Relaxed surfaces of In11Se16Bi2 (R-3m)

Miller indices refer to the conventional cell with roughly a = 8.1 Å, c = 42.6 Å. A slab's termination, or an adsorbate's site, needn't be the most stable one. Unless it was free, the lattice is the bulk crystal's, which may come from another functional.

A (11-23) slab (6 Bi, 33 In and 48 Se atoms), relaxed in r2SCAN+rVV10 with the first 44 atoms held:
87
Lattice="13.9791 0 0 -2.3298 14.8954 0 0 0 28.8936" pbc="T T F"
In 10.465 2.963 11.515
In 3.475 2.945 11.58
Se 9.319 11.647 11.898
Se 2.28 11.691 11.91
Se 8.2 4.816 11.99
Se 1.21 4.774 12.141
In 5.825 6.354 12.505
In 12.814 6.354 12.505
In 4.66 13.802 12.505
Se 10.439 7.935 12.868
Se 3.45 7.893 13.019
Se 9.37 1.018 13.099
Se 2.33 1.062 13.111
In 8.174 9.764 13.429
In 0.039 2.407 13.49
Bi 6.99 2.393 13.486
In 1.184 9.746 13.494
Se -1.14 11.156 13.811
Se 5.85 11.133 13.895
Se 4.569 4.249 14.008
Se 11.649 4.174 13.987
In 2.33 5.808 14.447
In 9.319 5.808 14.447
Se 0.09 7.367 14.886
Se 6.99 7.441 14.907
Se 12.789 0.483 14.999
Se 5.799 0.459 15.083
In 3.475 1.87 15.399
In 4.621 9.208 15.404
Bi 11.649 9.222 15.408
In 10.465 1.851 15.464
Se 2.33 10.553 15.782
Se 9.269 10.598 15.795
Se 1.21 3.723 15.875
Se 8.2 3.681 16.025
In 5.825 5.261 16.389
In 12.814 5.261 16.389
In 11.649 12.709 16.389
Se 3.45 6.842 16.753
Se 10.439 6.799 16.903
Se 0.05 14.82 16.983
Se 6.99 14.864 16.996
In 1.184 8.671 17.314
In 8.174 8.653 17.379
Se 12.64 3.076 7.159
Se 8.282 5.517 8.056
In 10.427 3.965 8.171
In -0.068 0.44 8.523
In -1.061 7.681 8.519
Se 2.223 2.221 9.125
Se 10.257 9.235 9.085
Se 9.167 2.022 9.347
Bi 0.121 3.813 9.415
Se 5.913 12.054 9.748
In 7.06 3.71 9.829
In 8.024 10.576 9.908
Se 11.463 5.526 10.148
Se 4.733 5.091 10.23
In 9.193 6.979 10.175
In 2.396 6.885 10.37
Se 12.87 1.867 11.021
Se 7.047 8.32 10.965
Se 5.785 1.585 11.052
Se -0.254 8.676 11.082
Bi 4.554 10.384 11.469
In 11.467 10.04 11.62
In 7.143 1.594 17.33
Bi 0.114 1.245 17.436
Se 4.818 3.006 17.67
Se 5.836 9.899 17.754
Se -1.134 10.007 17.822
Se 11.544 3.328 17.933
In 2.434 4.581 18.496
In 9.288 4.611 18.706
Se 7.157 6.175 18.668
Se -0.21 6.447 18.741
In 10.554 1.038 19.001
In 11.531 7.909 19.058
Se 10.392 14.585 19.265
Bi 4.578 8.082 19.468
Se 9.483 9.544 19.581
Se 2.272 9.335 19.674
Se 8.385 2.315 19.814
In 13.027 4.262 20.449
In 8.14 7.618 20.748
Se 10.328 6.016 20.801
Se 6.02 8.527 21.791

A (01-15) slab (8 Bi, 44 In and 64 Se atoms), relaxed in r2SCAN+rVV10 with the first 28 atoms held:
116
Lattice="16.1416 0 0 4.0354 18.4741 0 0 0 25.3096" pbc="T T F"
Se 6.01 15.018 12.401
Se 10.132 15.018 12.401
Se 14.08 15.018 12.401
Se 18.203 15.018 12.401
In 4.035 16.914 12.358
Bi 8.071 16.878 12.379
In 12.106 16.914 12.358
Bi 16.142 16.878 12.379
Se 1.94 0.663 12.655
Se 6.131 0.663 12.655
Se 10.01 0.663 12.655
Se 14.202 0.663 12.655
In 4.035 2.626 12.807
In 8.071 2.626 12.807
In 12.106 2.626 12.807
In 16.142 2.626 12.807
Se 1.94 4.589 12.959
Se 6.131 4.589 12.959
Se 10.01 4.589 12.959
Se 14.202 4.589 12.959
Bi 4.035 6.848 13.236
Bi 12.106 6.848 13.236
Se 1.974 8.708 13.213
Se 6.097 8.708 13.213
Se 10.045 8.708 13.213
Se 14.167 8.708 13.213
In 8.071 6.812 13.257
In 16.142 6.812 13.257
Se 2.445 5.313 7.031
Se 13.719 5.345 6.976
In 16.141 7.183 7.1
In 8.123 6.301 7.518
Bi 8.082 10.951 7.521
Se 6.067 12.795 7.492
Se 10.064 12.81 7.491
In 3.843 7.321 7.633
In 12.312 7.338 7.612
Se 6.163 8.372 7.562
Se 10.001 8.42 7.55
Se 2.43 9.494 7.581
Se 13.724 9.515 7.578
Bi 16.136 11.493 7.706
Se 14.167 13.349 7.967
Se 18.125 13.342 7.972
In 3.915 11.604 8.367
In 12.222 11.622 8.35
In 6.01 4.736 9.271
In 10.107 4.74 9.433
Se 16.141 17.335 9.535
Se 8.006 17.391 9.476
Se 12.105 17.43 9.615
In 2.02 4.782 9.701
In 14.12 4.784 9.659
In 7.994 13.913 9.666
Se 4.019 17.356 9.659
Se 12.136 2.606 9.79
In 6.008 0.673 9.865
In 14.124 0.663 9.926
Se 4.025 2.668 9.874
Se 16.145 2.678 9.899
In 1.982 0.688 9.974
In 10.105 0.68 9.974
Se 8.062 2.724 10.044
In 16.179 13.99 10.138
Se 16.16 7.004 10.183
Se 3.966 6.896 10.326
Se 12.21 6.931 10.277
Se 8.072 10.708 10.254
In 6.089 8.844 10.4
In 10.068 8.848 10.413
Se 16.141 10.88 10.437
Se 8.079 6.861 10.494
In 2.039 9.052 10.47
In 14.082 9.082 10.479
Se 4.158 10.728 10.797
Se 11.973 10.763 10.79
Se 16.329 12.53 14.694
Se 8.355 12.968 14.896
In 14.567 14.412 14.867
In 10 15.04 15.03
In 6.073 14.52 15.092
Se 4.111 12.681 15.153
In 18.228 14.584 15.153
Se 4.039 16.616 15.199
Se 8.052 16.957 15.296
In 5.999 0.401 15.409
Se 12.238 13.27 15.372
Se 15.955 16.57 15.396
Se 8.078 2.367 15.514
Se 16.174 2.553 15.643
In 6.082 4.351 15.614
In 14.12 4.495 15.627
In 1.826 4.585 15.631
In 10.188 4.555 15.621
Se 12.066 2.653 15.848
Se 11.712 16.917 15.832
In 14.201 0.189 15.861
Se 4.339 2.365 15.914
In 4.264 9.578 15.934
Se 8.064 6.122 16.009
Se 12.136 6.39 16.036
Se 16.035 6.363 15.976
Se 3.976 6.069 16.11
In 12.157 10.155 16.18
In 10.13 0.23 16.484
In 16.53 12.19 17.298
In 5.955 17.623 17.258
In 7.941 12.471 17.424
Se 17.763 14.442 17.783
Se 6.456 14.674 17.767
Se 18.368 10.487 17.944
Bi 4.068 12.584 17.935
Se 6.185 10.675 17.97
Bi 12.32 13.359 18.085
Se 14.17 11.438 18.292
Se 10.286 11.67 18.428

A (12-32) slab (8 Bi, 44 In and 64 Se atoms), relaxed in r2SCAN+rVV10 with the first 43 atoms held:
116
Lattice="17.1009 0 0 -5.6737 18.0385 0 0 0 24.7258" pbc="T T F"
Se -3.186 16.502 10.421
Se 8.226 7.428 10.453
Se 8.94 16.886 10.509
Se 3.267 7.919 10.566
In 10.646 8.558 10.712
In -0.71 17.617 10.756
Se 13.476 9.519 10.933
Se 7.802 0.404 10.991
In 10.455 1.502 11.163
In -0.932 10.521 11.163
Se 13.107 2.6 11.335
Se 1.76 11.524 11.393
In 15.946 3.425 11.57
In 4.59 12.484 11.614
Se 6.296 4.156 11.817
Se 11.969 13.123 11.76
Se 1.322 4.54 11.905
Se 7.01 13.614 11.873
In 8.773 5.306 12.002
Bi -2.637 14.309 12.033
Se 11.612 6.151 12.15
Se 0.298 15.263 12.252
In 14.264 7.214 12.474
In 2.877 16.233 12.474
In 11.427 16.233 12.474
Se 5.455 17.203 12.697
Se -0.184 8.277 12.798
Bi 14.064 0.118 12.916
In 2.654 9.122 12.947
Se 10.105 9.887 13.043
Se 4.417 0.813 13.075
Se 5.131 10.272 13.131
Se 16.559 1.304 13.188
In 6.837 1.943 13.335
In 12.582 11.002 13.378
Se 9.667 2.904 13.555
Se -1.68 11.828 13.613
In 12.359 3.906 13.785
In 0.972 12.926 13.785
Se 15.052 4.909 14.015
Se 3.625 14.024 13.957
In 0.781 5.87 14.236
In 6.463 14.849 14.192
In 10.589 2.278 7.02
In -1.061 11.308 6.955
Se 12.665 13.793 7.377
Se 13.497 3.285 7.513
Se 6.722 4.955 7.509
Se 1.68 12.264 7.547
Bi 4.574 13.315 7.598
Se 1.08 5.362 7.783
In 7.821 11.665 7.885
Se 11.386 6.726 8.035
In 13.221 9.024 7.972
Se 7.024 14.456 8.014
In -1.126 4.138 8.173
Se -0.03 15.952 8.282
In 8.891 5.933 8.429
In -2.442 14.969 8.411
In 2.865 17.193 8.393
Se 10.626 10.428 8.746
Se 11.423 0.168 8.822
Se -0.124 9.216 8.788
Se 4.464 1.672 9.078
In 13.933 1.152 9.224
In 2.35 10.197 9.165
Se 4.987 11.192 9.226
Se -0.582 1.904 9.404
Bi 6.832 2.879 9.353
In 12.517 12.128 9.389
Se 9.939 3.731 9.639
In 12.415 4.843 9.615
Se -1.679 12.643 9.62
In 3.513 4.49 9.652
In 0.984 13.833 9.661
Se 14.91 5.728 10.091
Se 3.59 14.898 10.114
Bi 0.716 6.818 10.199
In 6.492 15.719 10.29
Se 3.225 6.923 14.375
Se 9.016 15.876 14.411
Se -3.309 15.549 14.466
Se 8.315 6.399 14.574
In -0.893 16.709 14.709
Se 13.718 8.745 14.818
Bi 10.854 7.488 14.907
Se 2.255 17.67 14.934
Se 1.556 10.656 15.186
Se 13.235 1.792 15.327
In 8.002 9.872 15.262
In 10.548 0.686 15.384
In -0.927 9.667 15.506
Se 12.008 12.49 15.545
In 16.16 2.165 15.631
Bi 4.639 11.527 15.605
Se 6.465 3.25 15.686
Se 7.011 12.734 15.818
In -2.489 13.244 15.756
In 9.129 4.111 15.881
Se 0.003 14.375 15.946
Se 11.648 5.121 16.141
Se 0.704 4.051 16.233
In 2.631 8.445 16.429
In 8.282 17.452 16.435
Se 5.86 16.484 16.534
In 2.824 15.153 16.611
In 12.623 10.278 16.794
Se 0.152 7.67 16.86
Se -1.266 17.947 16.939
In 15.245 5.468 16.969
Bi 6.824 1 17.139
Se 10.494 8.952 17.26
Se 4.82 9.376 17.327
Se 9.825 2.116 17.445
Se 16.012 0.406 17.516
Se -2.081 11.166 17.498

A (10-11) slab (4 Bi, 22 In and 32 Se atoms), relaxed in r2SCAN+rVV10 with the first 23 atoms held:
58
Lattice="8.0708 0 0 -4.0354 14.5264 0 0 0 27.6837" pbc="T T F"
In 0 0 11.47
In -2.018 7.263 11.47
In 2.018 7.263 11.47
In 0 10.943 12.092
Bi 4.035 10.951 12.051
Se 2.061 2.355 12.293
Se 6.01 2.355 12.293
Se 4.035 5.775 12.892
Se 0 5.866 12.969
Se -1.94 9.243 13.555
Se 1.94 9.243 13.555
Se 0 12.69 14.129
Se 4.035 12.744 14.171
In 1.984 4.153 14.356
In 6.087 4.153 14.356
In 0 7.824 14.92
In 4.035 7.824 14.92
In -1.984 11.494 15.484
In 1.984 11.494 15.484
Se 4.035 2.904 15.668
Se 0 2.958 15.71
Se 1.94 6.404 16.285
Se 6.131 6.404 16.285
Se 4.035 10.925 6.964
Se 0 10.349 7.058
In 2.029 3.164 7.374
In 6.041 3.164 7.374
In 4.035 6.708 7.681
In 0 6.727 7.854
In -2.078 10.563 8.548
In 2.078 10.563 8.548
Se 4.035 1.803 8.774
Se 0 1.719 8.851
Se 2.138 5.369 9.514
Se 5.932 5.369 9.514
Se 4.035 8.663 9.999
Se 0 8.697 10.31
Se -1.946 12.186 10.634
Se 1.946 12.186 10.634
In 4.035 3.433 10.766
Bi 0 3.587 10.788
Se 4.035 9.807 16.743
Se 0 9.761 16.769
Se -2.13 13.249 17.475
Se 2.13 13.249 17.475
In 0 4.416 18.011
Bi 4.035 4.871 18.018
In 4.035 1.356 18.234
In -1.945 8.314 18.556
In 1.945 8.314 18.556
In 4.035 11.632 18.743
Se 2.113 3.379 19.244
Se 5.958 3.379 19.244
Bi 0 12.505 19.215
Se 0 6.779 19.508
Se 4.035 7.182 19.735
Se -1.978 10.525 20.073
Se 1.978 10.525 20.073
